Relaxed structures from a DFT study of interstitial H near the interface of amorphous Al2O3 on amorphous InGaZnO4

They can include metastable forms and reference structures, such as a clean host or a free molecule. Learned potentials proposed many of the starting structures, and made any amorphous part.

A periodic cell (Al52Ga20HIn20O158Zn20, charge -1), relaxed in r2SCAN:
271
Lattice="11 0 0 0 11 0 0 0 25.6374" pbc="T T T"
O 7.58 9.484 0.211
O 0.293 9.915 0.212
Ga 8.309 3.774 0.303
In 2.569 3.966 0.471
Zn 6.957 0.255 0.711
Zn 3.561 0.568 0.71
O 5.71 7.177 0.659
In 9.421 9.104 1.041
Ga 5.683 5.291 1.089
O 8.943 5.365 1.079
In 3.575 7.524 1.103
O 1.385 7.726 1.125
O 5.826 3.234 1.18
In 10.932 6.156 1.167
O 3.829 5.396 1.297
O 3.025 2.234 1.635
O 9.113 2.695 1.58
Zn 0.017 2.896 1.627
O 3.348 9.817 1.589
O 0.392 0.969 1.709
Zn 1.47 9.661 1.837
O 0.924 4.499 2.163
O 5.788 0.318 2.334
O 8.777 10.622 2.422
O 9.626 7.563 2.53
Ga 5.819 2.143 2.603
O 6.376 5.549 2.875
Zn 8.427 5.848 2.957
Ga 10.348 0.318 3.063
O 4.262 7.705 3.105
Ga 2.796 2.075 3.44
Zn 8.867 2.92 3.484
O 0.383 9.753 3.474
In 4.256 9.909 3.503
O 1.06 6.778 3.676
O 7.215 2.08 3.792
O 4.562 2.712 3.866
Ga 1.338 4.937 3.939
Zn 4.974 4.707 4.008
Ga 10.72 8.01 3.963
O 2.84 0.384 4.086
In 7.343 10.938 4.109
O 9.354 4.603 4.221
Zn 2.861 7.175 4.337
In 6.005 7.313 4.303
O 10.128 1.506 4.437
O 1.597 3.074 4.379
O 6.047 9.357 4.357
O 3.19 5.238 4.559
O 7.887 6.895 5.04
Zn 1.564 10.241 5.04
O 2.951 8.908 5.149
O 8.726 10.148 5.493
Ga 5.524 2.434 5.555
Zn 10.994 3.137 5.627
O 6.123 4.19 5.563
O 6.189 0.779 5.751
O 10.625 8.205 5.752
O 0.806 5.037 5.854
In 8.28 4.947 5.98
O 4.985 6.896 6.14
In 9.699 0.714 6.436
In 2.673 4.147 6.388
O 3.902 2.39 6.552
In 8.624 8.304 6.605
O 0.765 10.832 6.732
O 9.402 2.881 6.761
Zn 0.253 6.639 6.758
In 3.853 8.391 6.991
Zn 2.509 1.022 7.152
O 1.264 2.654 7.182
O 9.383 6.353 7.348
Zn 5.583 5.52 7.418
O 3.988 10.504 7.371
O 1.743 7.756 7.622
In 6.183 10.95 7.63
O 7.327 4.647 7.837
O 6.937 8.948 7.79
O 8.237 0.664 7.944
Ga 0.758 9.347 7.893
O 3.917 4.598 8.013
O 5.918 1.994 8.453
Ga 4.248 2.797 8.5
In 7.963 2.754 8.455
O 10.093 8.943 8.561
In 0.207 3.155 8.903
Zn 8.541 5.674 9.013
O 3.109 1.337 9.132
O 4.131 8.455 9.109
O 5.863 6.269 9.312
Ga 3.713 10.358 9.274
O 1.826 9.879 9.379
O 10.591 1.248 9.564
O 9.422 3.969 9.579
Zn 2.267 7.634 9.602
In 6.31 8.313 9.702
O 5.475 10.616 9.925
In 8.771 10.989 9.878
O 1.743 3.937 10.025
Zn 1.273 0.579 10.111
Ga 10.045 7.954 10.16
O 8.357 7.153 10.29
O 4.559 3.427 10.36
Ga 4.724 5.316 10.377
O 0.533 6.919 10.391
Zn 5.878 1.591 10.527
O 7.791 1.909 10.47
O 3.224 6.424 10.805
Ga 2.876 2.945 11.169
H 9.683 9.942 11.454
In 9.196 2.866 11.626
In 1.306 5.364 11.637
O 10.291 9.183 11.63
O 2.061 1.374 11.661
O 3.395 9.319 11.878
O 5.482 5.927 12.047
Zn 7.572 6.267 11.967
Ga 4.263 7.522 12.001
O 5.93 8.508 11.955
O 10.958 3.726 12.162
Zn 5.06 10.379 12.214
O 5.133 1.299 12.295
O 8.188 4.54 12.443
O 2.896 4.181 12.52
O 10.118 1.138 12.844
Ga 0.954 1.232 13.109
O 8.328 7.719 13.276
Zn 4.372 4.899 13.442
Ga 9.918 8.721 13.407
Ga 2.344 9.061 13.384
O 3.35 7.291 13.562
O 0.681 8.152 13.642
Ga 5.928 2.054 13.727
O 7.78 2.177 13.841
O 0.711 5.515 13.774
Ga 6.715 8.456 13.769
Al 0.031 3.928 13.917
O 1.557 10.713 13.94
O 6.299 10.206 14.047
O 5.905 3.871 14.07
Al 7.809 4.036 14.084
O 1.041 2.561 14.364
In 9.305 1.009 14.819
Al 0.726 6.861 14.835
O 9.571 9.867 14.771
O 9.523 3.801 14.872
O 7.541 5.541 15.08
O 3.18 9.205 15.146
O 5.785 7.583 15.226
O 5.339 1.426 15.408
O 4.187 5.658 15.396
Al 3.74 7.482 15.366
O 10.26 7.189 15.743
Al 2 10.411 15.665
Al 6.212 10.904 15.66
Al 5.893 5.604 15.82
O 3.116 3.357 15.877
O 2.079 6.735 15.888
Al 1.435 2.493 16.13
Al 8.669 6.458 16.131
O 7.84 0.274 16.249
Al 2.57 5.007 16.176
O 2.287 0.966 16.338
Al 9.896 8.943 16.306
O 0.758 4.233 16.427
O 8.221 8.202 16.427
O 0.582 9.613 16.423
O 10.578 1.835 16.476
Al 4.635 2.712 16.457
Al 9.88 3.534 16.703
O 5.786 4.045 16.814
O 5.579 9.73 16.798
Al 6.532 8.175 16.939
O 8.957 5.085 17.243
O 8.11 2.755 17.257
O 4.05 7.655 17.338
O 6.687 6.344 17.375
Al 7.317 4.26 17.657
Al 7.918 1.107 17.799
O 2.811 10.155 17.769
O 2.666 5.173 17.944
Al 4.272 9.301 17.888
O 4.332 1.895 17.972
O 1.575 2.499 18.134
Al 1.094 9.557 18.116
Al 2.682 1.023 18.186
Al 2.798 6.861 18.349
Al 1.163 4.283 18.509
O 10.179 9.046 18.455
O 10.319 3.447 18.552
O 1.414 7.916 18.595
O 6.511 0.493 18.681
Al 10.916 1.748 18.696
O 6.754 8.465 18.73
O 9.351 0.758 18.764
O 0.131 5.718 18.841
O 0.88 0.147 18.875
Al 9.486 5.005 19.218
Al 7.223 6.751 19.155
O 8.964 6.805 19.334
Al 10.723 7.387 19.255
O 7.484 4.704 19.36
Al 5.145 1.473 19.513
Al 9.512 10.241 19.644
O 4.596 9.325 19.674
Al 6.415 9.933 19.821
O 3.369 0.855 19.939
O 3.485 6.751 19.983
O 1.85 4.243 20.319
O 5.972 6.363 20.362
O 0.447 1.863 20.498
O 6.01 2.774 20.472
O 8.034 10.124 20.523
Al 0.996 0.156 20.748
Al 6.166 4.597 20.794
Al 4.877 7.737 20.779
O 5.61 0.321 20.917
O 2.087 9.718 20.852
O 9.787 4.695 20.952
Al 2.951 5.443 21.031
O 0.129 7.442 20.984
Al 3.778 10.423 20.988
O 10.476 10.294 21.08
Al 1.308 3.002 21.455
O 6.24 8.745 21.492
O 4.381 4.543 21.617
Al 6.615 1.64 21.84
Al 0.083 5.757 21.815
Al 1.686 8.139 21.772
O 3.645 8.266 22.028
O 1.856 6.265 22.156
Al 7.615 9.602 22.162
O 8.278 2.325 22.256
O 7.198 4.839 22.309
Al 8.879 4.179 22.392
O 2.693 2.438 22.49
O 1.022 0.404 22.56
O 0.464 3.975 22.636
O 3.887 10.925 22.784
Al 4.146 3.35 22.909
Al 10.624 10.202 22.882
O 7.014 0.09 23.038
O 9.08 9.061 23.012
O 5.619 2.387 23.134
O 9.809 5.929 23.095
Al 2.483 0.846 23.319
O 0.775 8.808 23.273
O 5.036 6.429 23.581
Al 6.586 5.748 23.712
Al 4.162 7.902 23.652
Al 9.291 7.442 23.775
Al 5.367 10.824 23.771
Al 8.707 1.71 23.883
O 10.006 0.525 24.182
O 9.318 3.542 24.196
O 7.589 7.152 24.199
Al 0.101 3.947 24.324
O 5.375 9.115 24.266
O 4.061 3.478 24.673
O 2.844 8.038 24.776
O 2.167 0.548 24.981
Al 5.718 2.649 25.031
Al 1.059 8.382 25.017
O 6.691 4.595 25.093
O 5.202 0.818 25.242
O 7.508 1.956 25.19
O 0.984 5.169 25.206
O 10.268 7.663 25.237
Al 6.573 8.212 25.215
O 0.595 2.586 25.321
Al 0.453 0.75 25.49

A periodic cell (Al52Ga20HIn20O158Zn20, charge +1), relaxed in HSE06:
271
Lattice="11 0 0 0 11 0 0 0 25.6374" pbc="T T T"
O 7.566 9.463 0.215
O 0.252 9.906 0.226
Ga 8.298 3.757 0.296
In 2.581 3.952 0.484
O 5.684 7.198 0.635
Zn 6.916 0.23 0.653
Zn 3.531 0.55 0.663
In 9.397 9.073 1.033
Ga 5.679 5.313 1.051
O 8.976 5.329 1.073
In 10.948 6.133 1.143
In 3.566 7.519 1.059
O 1.383 7.712 1.116
O 5.832 3.228 1.161
O 3.829 5.397 1.289
O 3.054 2.211 1.639
O 9.079 2.684 1.602
Zn 10.99 2.889 1.609
O 3.324 9.827 1.596
O 0.388 0.957 1.718
Zn 1.447 9.646 1.815
O 0.913 4.478 2.186
O 5.817 0.293 2.335
O 9.648 7.543 2.511
O 8.788 10.577 2.457
Ga 5.796 2.118 2.555
O 6.367 5.578 2.841
Zn 8.432 5.815 2.916
Ga 10.353 0.296 3.062
O 4.266 7.715 3.069
Ga 2.838 2.025 3.435
Zn 8.843 2.877 3.5
O 0.396 9.733 3.487
In 4.247 9.89 3.474
O 1.047 6.718 3.718
O 7.148 2.083 3.812
O 4.593 2.679 3.873
Zn 4.977 4.687 3.947
Ga 10.734 7.986 3.942
Ga 1.344 4.879 3.968
In 7.35 10.918 4.091
O 2.903 0.367 4.173
O 9.306 4.561 4.252
Zn 2.861 7.127 4.262
In 5.99 7.337 4.256
O 1.644 3.019 4.369
O 6 9.395 4.422
O 10.112 1.469 4.463
O 3.206 5.195 4.571
O 7.877 6.914 4.957
Zn 1.584 10.187 5.036
O 2.942 8.833 5.139
Ga 5.723 2.432 5.473
O 6.162 4.242 5.507
O 8.725 10.077 5.451
Zn 0.144 2.969 5.666
O 10.606 8.133 5.739
O 6.582 0.901 5.925
O 0.86 4.921 5.906
In 8.228 5.03 5.921
O 5.061 6.863 6.118
In 9.758 0.545 6.418
In 2.803 4.062 6.38
In 8.608 8.237 6.498
O 4.174 2.361 6.59
Zn 0.255 6.559 6.709
O 0.785 10.741 6.731
In 3.858 8.303 6.927
O 9.771 2.597 7.041
Zn 2.791 0.962 7.077
O 1.527 2.537 7.183
O 9.351 6.346 7.342
O 4.16 10.405 7.285
Zn 5.635 5.411 7.351
O 1.703 7.706 7.637
In 6.364 10.83 7.636
O 7.432 4.442 7.756
O 7.08 8.842 7.799
Ga 0.823 9.329 7.933
O 4.004 4.522 8.024
O 8.439 0.446 8.089
In 8.098 2.576 8.456
Ga 4.445 2.731 8.552
O 6.111 1.894 8.67
In 0.257 3.03 8.78
O 10.163 9.112 8.755
Zn 8.507 5.582 8.982
O 4.201 8.336 9.016
O 3.36 1.184 9.101
Ga 3.898 10.235 9.178
O 5.969 6.13 9.263
O 1.992 9.799 9.351
O 9.435 3.842 9.591
Zn 2.253 7.607 9.595
In 6.302 8.167 9.629
O 10.965 1.161 9.654
O 5.718 10.377 9.772
In 9.386 10.895 9.864
O 1.641 3.913 10.034
Zn 1.694 0.555 10.116
Ga 10.003 7.952 10.247
Ga 4.714 5.312 10.317
O 8.344 7.103 10.257
O 4.532 3.455 10.366
O 0.494 6.959 10.476
Zn 6.195 1.216 10.553
O 8.158 1.478 10.592
O 3.233 6.422 10.75
Ga 2.888 3.058 11.168
O 9.761 9.461 11.416
In 9.195 2.963 11.596
In 1.183 5.317 11.638
O 2.271 1.421 11.708
O 3.389 9.333 11.874
O 5.447 5.911 12.011
Zn 7.503 6.274 11.965
Ga 4.233 7.496 11.987
O 5.902 8.467 11.971
O 5.31 1.181 12.233
O 10.948 3.615 12.3
O 8.132 4.536 12.407
Zn 4.999 10.308 12.414
H 10.053 0.169 12.459
O 2.829 4.251 12.539
O 10.265 1.035 12.822
Ga 1.155 1.265 13.115
O 8.282 7.715 13.247
Ga 9.782 8.83 13.189
Zn 4.384 4.862 13.427
Ga 2.309 9.059 13.366
O 3.279 7.314 13.523
O 0.55 8.246 13.472
O 0.53 5.595 13.649
Ga 5.987 1.984 13.7
O 7.847 2.13 13.771
Ga 6.673 8.42 13.788
O 1.593 10.715 13.946
O 5.911 3.79 13.996
Al 0.053 3.971 14.089
Al 7.775 4.03 14.062
O 6.253 10.17 14.098
O 0.994 2.498 14.376
O 9.508 9.949 14.617
Al 0.641 6.941 14.692
In 9.287 1.075 14.915
O 9.442 3.76 14.869
O 7.482 5.549 15.045
O 3.13 9.183 15.133
O 5.744 7.578 15.236
Al 3.664 7.464 15.342
O 5.338 1.431 15.385
O 4.15 5.658 15.351
O 10.192 7.229 15.634
O 1.991 6.73 15.749
Al 1.988 10.396 15.71
Al 6.18 10.904 15.703
Al 5.848 5.662 15.836
O 3.087 3.376 15.853
Al 1.423 2.51 16.125
O 0.675 4.248 16.091
Al 2.476 5.021 16.108
Al 8.621 6.482 16.087
Al 9.835 8.97 16.1
O 7.817 0.284 16.269
O 2.254 0.982 16.327
Al 4.611 2.735 16.431
O 8.183 8.248 16.366
O 0.478 9.647 16.389
O 10.54 1.858 16.491
Al 9.837 3.568 16.692
O 5.765 4.075 16.781
O 5.524 9.723 16.812
Al 6.512 8.199 16.948
O 8.937 5.12 17.206
O 8.088 2.779 17.258
O 3.966 7.628 17.309
O 6.685 6.371 17.359
Al 7.295 4.294 17.634
O 2.728 10.134 17.686
Al 7.889 1.135 17.821
O 4.299 1.911 17.943
O 2.524 5.19 17.875
Al 4.188 9.276 17.863
O 1.541 2.567 18.075
Al 0.985 9.564 18.104
Al 2.637 1.035 18.163
Al 2.733 6.853 18.353
O 10.327 3.498 18.513
O 1.374 7.928 18.572
O 10.185 9.078 18.555
O 6.475 0.512 18.666
Al 10.889 1.775 18.667
Al 1.155 4.292 18.661
O 6.729 8.469 18.724
O 0.877 0.193 18.836
O 9.329 0.795 18.77
O 0.118 5.732 18.899
Al 9.459 5.035 19.225
Al 7.205 6.761 19.158
O 7.467 4.726 19.338
O 8.943 6.818 19.326
Al 10.694 7.42 19.282
Al 5.109 1.486 19.491
O 4.543 9.326 19.639
Al 9.476 10.28 19.663
Al 6.371 9.942 19.808
O 3.337 0.858 19.894
O 3.461 6.722 19.96
O 1.876 4.234 20.358
O 5.947 6.367 20.353
O 0.452 1.904 20.454
O 5.981 2.785 20.459
O 7.989 10.153 20.509
Al 0.969 0.187 20.727
Al 4.846 7.745 20.749
Al 6.146 4.606 20.797
O 2.051 9.742 20.848
O 5.563 0.333 20.894
O 9.767 4.697 20.95
O 0.099 7.462 21.007
Al 3.746 10.439 20.96
Al 2.947 5.464 21.074
O 10.44 10.359 21.086
Al 1.295 2.99 21.486
O 6.2 8.767 21.454
O 4.373 4.557 21.645
Al 6.595 1.648 21.821
Al 0.054 5.77 21.817
Al 1.652 8.162 21.774
O 3.611 8.254 22
Al 7.585 9.608 22.14
O 8.255 2.339 22.25
O 1.823 6.279 22.159
O 7.179 4.846 22.305
Al 8.863 4.192 22.395
O 0.989 0.459 22.535
O 2.683 2.443 22.506
O 0.439 3.977 22.637
O 3.853 10.925 22.76
Al 4.138 3.348 22.916
Al 10.598 10.232 22.873
O 6.989 0.098 23.006
O 9.053 9.069 22.989
O 5.598 2.372 23.128
O 9.781 5.93 23.09
Al 2.456 0.842 23.306
O 0.756 8.849 23.271
O 5.029 6.46 23.589
Al 4.142 7.924 23.628
Al 6.572 5.761 23.704
Al 5.344 10.843 23.726
Al 9.277 7.455 23.756
Al 8.692 1.719 23.866
O 9.983 0.526 24.176
O 9.307 3.538 24.197
O 7.577 7.162 24.183
O 5.36 9.136 24.235
Al 0.093 3.925 24.326
O 4.059 3.472 24.679
O 2.826 8.057 24.761
O 2.128 0.524 24.962
Al 5.709 2.639 25.018
Al 1.036 8.393 25.005
O 6.689 4.619 25.098
O 5.188 0.807 25.224
O 7.495 1.957 25.175
O 0.996 5.122 25.22
O 10.264 7.656 25.22
Al 6.548 8.219 25.178
O 0.566 2.563 25.327
Al 0.422 0.738 25.486

A periodic cell (Al52Ga20HIn20O158Zn20, charge -1), relaxed in HSE06:
271
Lattice="11 0 0 0 11 0 0 0 25.6374" pbc="T T T"
O 7.578 9.465 0.224
O 0.274 9.908 0.222
Ga 8.307 3.767 0.313
In 2.58 3.957 0.482
O 5.696 7.188 0.642
Zn 6.92 0.231 0.674
Zn 3.556 0.559 0.696
Ga 5.681 5.304 1.079
O 8.961 5.346 1.095
In 3.573 7.519 1.079
O 1.386 7.711 1.119
In 9.412 9.082 1.051
O 5.829 3.23 1.175
In 10.942 6.139 1.164
O 3.829 5.4 1.275
O 3.041 2.228 1.641
O 9.1 2.699 1.605
Zn 0.009 2.887 1.627
O 3.339 9.807 1.581
O 0.386 0.954 1.722
Zn 1.462 9.649 1.828
O 0.914 4.49 2.187
O 5.784 0.303 2.31
O 9.66 7.544 2.525
O 8.803 10.576 2.46
Ga 5.816 2.119 2.579
O 6.367 5.563 2.863
Zn 8.433 5.818 2.965
Ga 10.365 0.292 3.088
O 4.273 7.696 3.08
Ga 2.832 2.044 3.444
Zn 8.864 2.868 3.516
O 0.412 9.732 3.492
In 4.26 9.884 3.469
O 1.074 6.737 3.712
O 7.191 2.041 3.789
O 4.593 2.676 3.879
Zn 4.995 4.682 4.009
Ga 1.354 4.892 3.968
Ga 10.747 7.987 3.959
O 2.883 0.356 4.097
In 7.368 10.917 4.126
O 9.304 4.554 4.275
Zn 2.886 7.131 4.315
In 6.003 7.327 4.288
O 6.037 9.374 4.348
O 1.616 3.025 4.363
O 10.117 1.465 4.472
O 3.207 5.189 4.574
O 7.883 6.897 4.993
O 2.992 8.86 5.139
Zn 1.614 10.198 5.051
Ga 5.63 2.414 5.536
O 6.175 4.187 5.532
O 8.747 10.093 5.476
Zn 0.089 3.012 5.673
O 10.605 8.14 5.745
O 6.418 0.833 5.87
O 0.848 4.955 5.883
In 8.228 5.001 5.969
O 5.023 6.846 6.116
In 2.75 4.098 6.411
In 9.745 0.572 6.482
O 4.056 2.374 6.586
In 8.619 8.261 6.573
Zn 0.261 6.581 6.735
O 0.794 10.761 6.73
O 9.671 2.642 6.995
In 3.909 8.353 6.959
Zn 2.656 0.99 7.155
O 1.424 2.581 7.191
O 9.369 6.322 7.337
O 4.057 10.466 7.314
Zn 5.639 5.488 7.45
O 1.743 7.725 7.602
O 6.915 8.841 7.683
In 6.292 10.877 7.673
O 7.403 4.487 7.819
Ga 0.793 9.315 7.918
O 3.986 4.558 8.012
O 8.36 0.473 8.076
In 8.061 2.583 8.507
O 6.035 1.94 8.587
Ga 4.368 2.768 8.551
O 10.113 8.995 8.614
In 0.223 2.974 8.857
Zn 8.598 5.538 9.012
O 4.189 8.397 9.048
O 3.222 1.281 9.146
Ga 3.787 10.298 9.207
O 5.946 6.244 9.32
O 1.92 9.816 9.36
O 10.78 1.058 9.601
O 9.443 3.798 9.615
Zn 2.31 7.604 9.568
In 6.379 8.303 9.681
O 5.536 10.527 9.809
O 1.695 3.865 10
In 9.139 10.804 9.976
Zn 1.484 0.488 10.212
Ga 10.073 7.917 10.193
H 7.778 9.577 10.228
O 8.469 6.987 10.29
O 4.568 3.466 10.369
Ga 4.774 5.336 10.401
O 0.576 6.906 10.378
Zn 6.061 1.341 10.55
O 8.01 1.57 10.566
O 3.266 6.434 10.788
Ga 2.9 2.978 11.151
O 10.082 9.385 11.357
In 1.279 5.327 11.586
O 2.135 1.411 11.73
In 9.193 2.831 11.685
O 3.363 9.365 11.9
Zn 7.615 6.263 11.977
Ga 4.241 7.538 12.012
O 5.872 8.524 11.999
O 5.491 5.949 12.068
O 10.943 3.726 12.168
O 5.226 1.259 12.28
O 8.144 4.492 12.432
Zn 4.995 10.36 12.384
O 2.886 4.223 12.489
O 10.145 1.184 12.878
Ga 0.976 1.293 13.141
Ga 9.858 8.921 13.108
O 8.318 7.783 13.203
Zn 4.367 4.908 13.439
Ga 2.291 9.106 13.385
O 0.589 8.244 13.52
O 3.3 7.335 13.554
Ga 5.934 2.05 13.739
O 0.667 5.562 13.691
Ga 6.703 8.456 13.766
O 7.779 2.187 13.873
Al 0.011 3.975 13.913
O 1.535 10.759 13.979
O 5.883 3.857 14.064
Al 7.779 4.046 14.093
O 6.263 10.203 14.094
O 1.043 2.632 14.376
O 9.514 9.921 14.597
Al 0.681 6.928 14.706
In 9.302 1.047 14.83
O 9.504 3.858 14.867
O 7.502 5.566 15.068
O 5.774 7.605 15.238
O 3.11 9.216 15.155
O 5.326 1.447 15.421
O 4.159 5.688 15.387
Al 3.675 7.496 15.357
O 10.22 7.198 15.638
Al 1.952 10.426 15.714
Al 6.2 10.927 15.695
Al 5.862 5.663 15.837
O 2.008 6.748 15.803
O 3.092 3.395 15.897
Al 9.852 8.946 16.039
Al 1.41 2.531 16.143
Al 8.654 6.472 16.103
Al 2.518 5.046 16.163
O 7.841 0.282 16.258
O 2.244 0.998 16.349
O 10.545 1.872 16.448
O 0.726 4.261 16.434
O 8.22 8.235 16.395
O 0.464 9.65 16.424
Al 4.613 2.748 16.464
Al 9.865 3.568 16.699
O 5.767 4.086 16.815
O 5.547 9.748 16.817
Al 6.53 8.21 16.94
O 8.939 5.117 17.233
O 8.092 2.78 17.25
O 3.993 7.668 17.321
O 6.684 6.383 17.374
Al 7.306 4.288 17.648
O 2.731 10.153 17.724
Al 7.919 1.133 17.803
O 2.619 5.217 17.928
Al 4.207 9.315 17.866
O 4.303 1.913 17.971
O 1.545 2.531 18.142
Al 0.982 9.565 18.135
Al 2.638 1.038 18.189
Al 2.769 6.886 18.367
Al 1.134 4.317 18.51
O 10.295 3.475 18.553
O 1.393 7.931 18.596
O 10.211 9.073 18.633
O 6.501 0.524 18.676
Al 10.903 1.785 18.731
O 6.748 8.486 18.728
O 9.342 0.797 18.784
O 0.871 0.184 18.889
O 0.107 5.741 18.874
Al 9.467 5.029 19.235
Al 7.212 6.773 19.156
Al 10.701 7.416 19.299
O 7.466 4.72 19.353
O 8.944 6.813 19.359
Al 5.125 1.486 19.505
O 4.566 9.342 19.651
Al 9.498 10.291 19.691
Al 6.394 9.955 19.809
O 3.352 0.856 19.923
O 3.481 6.761 19.984
O 1.847 4.268 20.324
O 5.963 6.379 20.363
O 0.446 1.892 20.517
O 5.991 2.789 20.474
O 8.003 10.164 20.528
Al 0.976 0.18 20.769
Al 6.158 4.613 20.794
Al 4.866 7.757 20.764
O 5.587 0.338 20.909
O 2.059 9.736 20.871
O 9.777 4.699 20.966
Al 2.946 5.463 21.041
O 0.117 7.446 21.023
Al 3.755 10.432 20.978
O 10.438 10.369 21.132
Al 1.313 3.027 21.462
O 6.219 8.771 21.473
O 4.374 4.56 21.629
Al 6.604 1.655 21.832
Al 0.079 5.76 21.826
Al 1.667 8.153 21.787
O 3.636 8.283 22.019
O 1.855 6.28 22.166
Al 7.599 9.617 22.154
O 8.264 2.342 22.263
O 7.186 4.85 22.314
Al 8.868 4.196 22.402
O 2.691 2.452 22.497
O 1.013 0.427 22.58
O 0.469 3.991 22.647
O 3.871 10.938 22.775
Al 4.146 3.359 22.91
Al 10.61 10.225 22.908
O 7.002 0.103 23.026
O 9.058 9.069 23.013
O 5.611 2.39 23.134
O 9.799 5.93 23.103
Al 2.476 0.86 23.325
O 0.758 8.825 23.286
O 5.039 6.457 23.587
Al 4.155 7.922 23.642
Al 6.579 5.758 23.716
Al 5.356 10.84 23.742
Al 9.289 7.452 23.77
Al 8.699 1.724 23.881
O 9.989 0.531 24.196
O 9.316 3.544 24.203
O 7.588 7.156 24.196
Al 0.101 3.935 24.33
O 5.373 9.133 24.252
O 4.06 3.478 24.674
O 2.838 8.048 24.77
O 2.155 0.548 24.984
Al 5.716 2.65 25.027
Al 1.047 8.384 25.02
O 6.692 4.611 25.105
O 5.196 0.818 25.224
O 7.503 1.964 25.188
O 0.991 5.136 25.228
O 10.264 7.659 25.239
Al 6.563 8.215 25.196
O 0.578 2.572 25.33
Al 0.441 0.744 25.498
